Relaxed structures from a DFT study of these cases:
- Zn in place of one Cu atom in the top plane of the Cu(111) surface
- Zn in place of one Cu atom 2.1 Å below the Cu(111) surface
- Zn in place of one Cu atom 4.1 Å below the Cu(111) surface

They can include metastable forms, forms that only their symmetry keeps from distorting, and reference structures, such as a clean host or a free molecule. Many lattices were held, and may come from another functional. Learned potentials proposed many of the starting structures, and made any amorphous part.

A slab (53 Cu and 1 Zn atoms), relaxed in rev-vdW-DF2 with the first 18 atoms held:
54
Lattice="7.6515 0 0 -3.8258 6.6264 0 0 0 23.9" pbc="T T F"
Cu 0 0 5.5
Cu 2.55 0 5.5
Cu 5.101 0 5.5
Cu -1.275 2.209 5.5
Cu 1.275 2.209 5.5
Cu 3.826 2.209 5.5
Cu -2.55 4.418 5.5
Cu 0 4.418 5.5
Cu 2.55 4.418 5.5
Cu 0 1.472 7.583
Cu 2.551 1.472 7.583
Cu 5.101 1.472 7.583
Cu -1.275 3.681 7.583
Cu 1.275 3.681 7.583
Cu 3.826 3.681 7.583
Cu -2.551 5.89 7.583
Cu 0 5.89 7.583
Cu 2.55 5.89 7.583
Cu 1.275 0.736 9.662
Cu 3.825 0.736 9.667
Cu 6.375 0.737 9.667
Cu -0.001 2.945 9.667
Cu 2.55 2.945 9.667
Cu 5.101 2.945 9.664
Cu -1.275 5.153 9.667
Cu 1.274 5.153 9.668
Cu 3.826 5.153 9.667
Cu 0.001 0 11.743
Cu 2.548 0 11.742
Cu 1.275 2.207 11.742
Cu 3.825 2.208 11.743
Cu 6.375 2.209 11.744
Cu -0.001 4.417 11.746
Cu 2.549 4.417 11.746
Cu 5.101 4.416 11.744
Cu 1.274 6.626 11.746
Cu -0.002 1.473 13.832
Cu 2.55 1.472 13.832
Cu 5.099 1.472 13.83
Cu -1.277 3.681 13.83
Cu 1.274 3.682 13.834
Cu 3.824 3.68 13.83
Cu -2.551 5.888 13.832
Cu 0 5.888 13.834
Cu 2.547 5.888 13.833
Cu 1.274 0.735 15.888
Cu 3.82 0.741 15.896
Cu 6.377 0.742 15.895
Cu -0.006 2.938 15.896
Cu 2.552 2.937 15.896
Cu 5.099 2.944 15.891
Cu -1.284 5.152 15.896
Cu 3.831 5.152 15.895
Zn 1.273 5.152 16.069

A slab (53 Cu and 1 Zn atoms), relaxed in rev-vdW-DF2 with the first 18 atoms held:
54
Lattice="7.6515 0 0 -3.8258 6.6264 0 0 0 23.9" pbc="T T F"
Cu 0 0 5.5
Cu 2.55 0 5.5
Cu 5.101 0 5.5
Cu -1.275 2.209 5.5
Cu 1.275 2.209 5.5
Cu 3.826 2.209 5.5
Cu -2.55 4.418 5.5
Cu 0 4.418 5.5
Cu 2.55 4.418 5.5
Cu 0 1.472 7.583
Cu 2.551 1.472 7.583
Cu 5.101 1.472 7.583
Cu -1.275 3.681 7.583
Cu 1.275 3.681 7.583
Cu 3.826 3.681 7.583
Cu -2.551 5.89 7.583
Cu 0 5.89 7.583
Cu 2.55 5.89 7.583
Cu 1.274 0.736 9.668
Cu 3.825 0.737 9.67
Cu 6.376 0.736 9.668
Cu -0.001 2.944 9.667
Cu 2.551 2.944 9.672
Cu 5.1 2.944 9.672
Cu -1.276 5.152 9.67
Cu 1.275 5.152 9.67
Cu 3.825 5.152 9.673
Cu 2.543 0.003 11.748
Cu 5.107 0.003 11.748
Cu -0.001 4.408 11.748
Cu 0 0 11.754
Cu -1.275 2.208 11.754
Cu 1.274 2.208 11.754
Cu 3.825 2.209 11.757
Cu 2.551 4.415 11.758
Cu 5.099 4.415 11.758
Cu 0 1.471 13.852
Cu 2.545 1.481 13.855
Cu 5.106 1.482 13.855
Cu -1.281 3.67 13.856
Cu 1.281 3.67 13.856
Cu 3.826 3.679 13.857
Cu -2.562 5.888 13.856
Zn 0 5.889 13.861
Cu 2.561 5.888 13.856
Cu 1.276 0.735 15.921
Cu 3.826 0.742 15.947
Cu 6.376 0.736 15.921
Cu 0 2.944 15.922
Cu 2.551 2.944 15.925
Cu 5.1 2.944 15.925
Cu -1.281 5.149 15.947
Cu 1.281 5.149 15.947
Cu 3.826 5.151 15.925

A slab (53 Cu and 1 Zn atoms), relaxed in rev-vdW-DF2 with the first 18 atoms held:
54
Lattice="7.6515 0 0 -3.8258 6.6264 0 0 0 23.9" pbc="T T F"
Cu 0 0 5.5
Cu 2.55 0 5.5
Cu 5.101 0 5.5
Cu -1.275 2.209 5.5
Cu 1.275 2.209 5.5
Cu 3.826 2.209 5.5
Cu -2.55 4.418 5.5
Cu 0 4.418 5.5
Cu 2.55 4.418 5.5
Cu 0 1.472 7.583
Cu 2.551 1.472 7.583
Cu 5.101 1.472 7.583
Cu -1.275 3.681 7.583
Cu 1.275 3.681 7.583
Cu 3.826 3.681 7.583
Cu -2.551 5.89 7.583
Cu 0 5.89 7.583
Cu 2.55 5.89 7.583
Cu 1.275 0.736 9.672
Cu 3.825 0.738 9.674
Cu 6.376 0.736 9.672
Cu 0 2.937 9.664
Cu 2.552 2.943 9.674
Cu 5.098 2.943 9.674
Cu -1.282 5.157 9.664
Cu 1.281 5.157 9.664
Cu 3.825 5.153 9.672
Cu 2.545 0.009 11.765
Cu 5.106 0.009 11.765
Cu 1.281 2.197 11.765
Cu 3.825 2.207 11.769
Cu 6.37 2.198 11.765
Zn 0 4.416 11.767
Cu 2.562 4.415 11.765
Cu 5.089 4.415 11.765
Cu 3.825 6.625 11.762
Cu -0.001 1.469 13.86
Cu 2.551 1.471 13.864
Cu 5.099 1.471 13.865
Cu -1.283 3.675 13.873
Cu 1.282 3.675 13.873
Cu 3.825 3.678 13.865
Cu -2.552 5.889 13.86
Cu -0.001 5.897 13.873
Cu 2.551 5.889 13.86
Cu 1.276 0.735 15.921
Cu 3.825 0.735 15.93
Cu 6.375 0.735 15.921
Cu 0 2.942 15.926
Cu 2.551 2.943 15.93
Cu 5.1 2.943 15.93
Cu -1.277 5.152 15.926
Cu 1.276 5.152 15.926
Cu 3.825 5.151 15.92
